Relaxed structures from a DFT study of atomic Cl adsorbed on fluorinated α-Al2O3(0001), with 5.1 terminal F and 5.1 bridging F per nm²

They can include metastable forms and reference structures, such as a clean host or a free molecule. Learned potentials proposed many of the starting structures, and made any amorphous part.

A slab (Al56ClF28O70, net moment 1 μB), relaxed in r2SCAN+rVV10 with the first 42 atoms held:
155
Lattice="12.5758 0 0 -6.2879 10.891 0 0 0 28" pbc="T T F"
F 8.126 1.446 5.001
F 3.639 3.002 5.001
F -0.848 4.56 5
F 7.23 6.113 5.001
F 2.74 7.672 5
F -1.755 9.225 5
F 6.331 10.783 5
Al 0.031 0.167 6.603
Al 8.114 1.724 6.604
Al 3.624 3.28 6.603
Al -0.867 4.836 6.604
Al 7.217 6.391 6.604
Al 2.726 7.947 6.604
Al -1.766 9.503 6.603
F 8.436 0.029 7.319
F 3.944 1.585 7.319
F -0.547 3.14 7.318
F 7.538 4.697 7.318
F 3.046 6.253 7.318
F -1.444 7.808 7.318
F 6.639 9.364 7.318
O 11.106 0.622 7.385
O 1.325 1.072 7.357
O 6.614 2.178 7.385
O 9.409 2.628 7.357
O 2.123 3.734 7.385
O 4.918 4.184 7.357
O -2.368 5.29 7.385
O 0.427 5.74 7.357
O 5.716 6.846 7.385
O -4.065 7.295 7.357
O 1.225 8.402 7.385
O 4.02 8.852 7.357
O -3.267 9.957 7.385
O -0.472 10.407 7.357
Al 5.508 1.033 8.221
Al 1.017 2.589 8.221
Al 9.102 4.145 8.221
Al 4.61 5.701 8.221
Al 0.118 7.257 8.221
Al -4.372 8.813 8.221
Al 3.712 10.369 8.221
Al 2.662 0.47 8.543
Al 10.747 2.026 8.542
Al 6.256 3.581 8.541
Al 1.763 5.137 8.543
Al -2.727 6.693 8.542
Al 5.358 8.25 8.541
Al 0.867 9.806 8.542
O 4.289 0.11 9.468
O 6.812 0.527 9.486
O 9.611 0.9 9.465
O -0.201 1.667 9.467
O 2.322 2.082 9.488
O 5.119 2.457 9.467
O 7.881 3.224 9.465
O 10.407 3.639 9.486
O 0.627 4.012 9.469
O 3.391 4.777 9.468
O 5.915 5.193 9.488
O 8.712 5.568 9.467
O -1.101 6.333 9.469
O 1.423 6.75 9.487
O 4.222 7.123 9.466
O 6.985 7.889 9.468
O -3.067 8.305 9.488
O -0.271 8.679 9.467
O 2.493 9.445 9.465
O 5.018 9.86 9.486
O -4.763 10.235 9.468
Al 0.012 0.011 10.296
Al 8.1 1.567 10.296
Al 3.608 3.12 10.293
Al -0.885 4.676 10.297
Al 7.201 6.233 10.294
Al 2.711 7.791 10.289
Al -1.781 9.346 10.295
Al 5.379 1.031 10.82
Al 0.879 2.586 10.824
Al 8.97 4.141 10.819
Al 4.478 5.698 10.818
Al -0.014 7.254 10.819
Al -4.505 8.81 10.82
Al 3.58 10.369 10.822
O 8.35 0.139 11.636
O 11.163 0.512 11.62
O 1.106 0.929 11.65
O 6.664 2.07 11.63
O 9.186 2.491 11.639
O 2.17 3.627 11.63
O -2.321 5.183 11.63
O 0.204 5.597 11.649
O 2.964 6.362 11.645
O 5.766 6.737 11.627
O 8.29 7.153 11.65
O 1.27 8.297 11.627
O 3.797 8.711 11.646
O -3.218 9.849 11.629
O -0.694 10.265 11.649
O 3.867 1.696 11.651
O -0.632 3.247 11.658
O 4.696 4.043 11.652
O 7.458 4.807 11.652
O -1.524 7.918 11.652
O 6.562 9.473 11.654
Al 2.729 0.57 12.578
Al 10.796 2.11 12.6
Al 6.327 3.676 12.578
Al 1.828 5.239 12.574
Al -2.659 6.792 12.58
Al 5.424 8.352 12.576
Al 0.937 9.913 12.576
Al 12.455 0.009 12.891
Al 7.986 1.556 12.893
Al 3.479 3.118 12.887
Al -1.017 4.668 12.89
Al 7.074 6.229 12.886
Al 2.573 7.794 12.878
Al -1.911 9.341 12.889
O 6.862 0.422 13.732
F 9.559 1.015 13.726
O 2.374 1.978 13.735
O 10.453 3.535 13.742
O 5.966 5.087 13.741
O 1.477 6.646 13.732
O -3.021 8.201 13.736
O 5.068 9.76 13.741
O -0.414 1.524 13.764
F 5.044 2.571 13.804
O 7.663 3.075 13.761
F 0.555 4.128 13.804
O 3.172 4.633 13.766
F 8.637 5.68 13.802
O -1.317 6.189 13.762
F 4.155 7.232 13.758
O 6.762 7.741 13.762
F -0.348 8.791 13.807
O 2.272 9.308 13.761
F -4.836 10.348 13.803
O -2.217 10.857 13.761
Al 5.364 0.875 14.51
Al 0.873 2.432 14.514
Al 8.951 3.981 14.52
Al 4.461 5.556 14.488
Al -0.025 7.098 14.511
Al -4.524 8.654 14.511
Al 3.584 10.103 14.618
F 9.733 0.078 16.049
F 5.346 1.146 16.116
F 0.867 2.705 16.12
F 8.916 4.269 16.123
F 4.412 5.945 16.084
F -0.021 7.365 16.118
F -4.563 8.919 16.118
Cl 3.847 8.581 16.479

A slab (Al56ClF28O70, net moment 1 μB), relaxed in r2SCAN+rVV10 with the first 42 atoms held:
155
Lattice="12.5758 0 0 -6.2879 10.891 0 0 0 28" pbc="T T F"
F 8.126 1.446 5.001
F 3.639 3.002 5.001
F -0.848 4.56 5
F 7.23 6.113 5.001
F 2.74 7.672 5
F -1.755 9.225 5
F 6.331 10.783 5
Al 0.031 0.167 6.603
Al 8.114 1.724 6.604
Al 3.624 3.28 6.603
Al -0.867 4.836 6.604
Al 7.217 6.391 6.604
Al 2.726 7.947 6.604
Al -1.766 9.503 6.603
F 8.436 0.029 7.319
F 3.944 1.585 7.319
F -0.547 3.14 7.318
F 7.538 4.697 7.318
F 3.046 6.253 7.318
F -1.444 7.808 7.318
F 6.639 9.364 7.318
O 11.106 0.622 7.385
O 1.325 1.072 7.357
O 6.614 2.178 7.385
O 9.409 2.628 7.357
O 2.123 3.734 7.385
O 4.918 4.184 7.357
O -2.368 5.29 7.385
O 0.427 5.74 7.357
O 5.716 6.846 7.385
O -4.065 7.295 7.357
O 1.225 8.402 7.385
O 4.02 8.852 7.357
O -3.267 9.957 7.385
O -0.472 10.407 7.357
Al 5.508 1.033 8.221
Al 1.017 2.589 8.221
Al 9.102 4.145 8.221
Al 4.61 5.701 8.221
Al 0.118 7.257 8.221
Al -4.372 8.813 8.221
Al 3.712 10.369 8.221
Al 2.663 0.47 8.543
Al 10.748 2.025 8.542
Al 6.255 3.581 8.543
Al 1.764 5.137 8.543
Al -2.727 6.694 8.542
Al 5.358 8.25 8.542
Al 0.866 9.805 8.544
O 4.29 0.111 9.467
O 6.813 0.526 9.488
O 9.61 0.901 9.468
O -0.204 1.667 9.466
O 2.322 2.083 9.486
O 5.119 2.456 9.47
O 7.882 3.221 9.468
O 10.406 3.637 9.488
O 0.627 4.012 9.467
O 3.391 4.777 9.469
O 5.915 5.194 9.487
O 8.713 5.567 9.466
O -1.1 6.333 9.468
O 1.424 6.75 9.488
O 4.22 7.123 9.467
O 6.984 7.889 9.465
O -3.066 8.303 9.486
O -0.272 8.679 9.468
O 2.492 9.445 9.469
O 5.015 9.862 9.486
O -4.762 10.235 9.465
Al 0.015 0.011 10.297
Al 8.099 1.564 10.294
Al 3.607 3.119 10.299
Al -0.883 4.677 10.295
Al 7.202 6.235 10.29
Al 2.71 7.79 10.296
Al -1.784 9.346 10.298
Al 5.37 1.03 10.825
Al 0.885 2.585 10.82
Al 8.97 4.142 10.818
Al 4.476 5.698 10.82
Al -0.013 7.254 10.821
Al -4.505 8.812 10.823
Al 3.583 10.366 10.821
O 11.155 0.513 11.631
O 1.101 0.935 11.64
O 6.662 2.071 11.631
O 2.17 3.627 11.63
O 4.695 4.041 11.65
O 7.455 4.806 11.646
O -2.319 5.18 11.628
O 5.761 6.741 11.628
O 8.288 7.155 11.647
O 1.273 8.293 11.63
O 6.554 9.474 11.636
O -3.21 9.847 11.621
O 8.358 0.14 11.651
O 3.859 1.691 11.659
O 9.188 2.487 11.653
O -0.627 3.251 11.653
O 0.205 5.597 11.651
O 2.967 6.362 11.653
O -1.523 7.917 11.655
O 3.797 8.709 11.65
O -0.691 10.264 11.651
Al 2.712 0.554 12.602
Al 10.819 2.119 12.579
Al 6.319 3.683 12.575
Al 1.832 5.236 12.582
Al -2.661 6.796 12.578
Al 5.428 8.357 12.578
Al 0.932 9.905 12.579
Al 12.478 0 12.895
Al 7.97 1.561 12.888
Al 3.474 3.111 12.891
Al -1.011 4.672 12.887
Al 7.064 6.237 12.879
Al 2.58 7.785 12.89
Al -1.918 9.344 12.893
O 6.865 0.422 13.736
O 2.368 1.979 13.744
O 10.458 3.53 13.742
O 5.969 5.09 13.733
O 1.47 6.644 13.737
O -3.018 8.203 13.743
O 5.066 9.757 13.733
F -4.813 10.35 13.727
F 9.535 1.015 13.805
O -0.421 1.519 13.763
F 5.046 2.572 13.806
O 7.663 3.077 13.767
F 0.552 4.124 13.804
O 3.174 4.633 13.763
F 8.646 5.676 13.76
O -1.323 6.185 13.764
F 4.143 7.235 13.808
O 6.763 7.751 13.762
F -0.345 8.791 13.805
O 2.274 9.301 13.762
O -2.211 10.858 13.766
Al 5.365 0.876 14.515
Al 0.867 2.425 14.522
Al 8.953 4 14.488
Al 4.466 5.542 14.513
Al -0.033 7.097 14.513
Al 3.567 10.21 14.512
Al -4.502 8.546 14.621
F 5.36 1.149 16.121
F 0.831 2.714 16.125
F 8.907 4.392 16.084
F 4.471 5.809 16.119
F -0.071 7.361 16.12
F -4.655 9.409 16.051
F 3.547 10.481 16.118
Cl 8.337 7.016 16.483
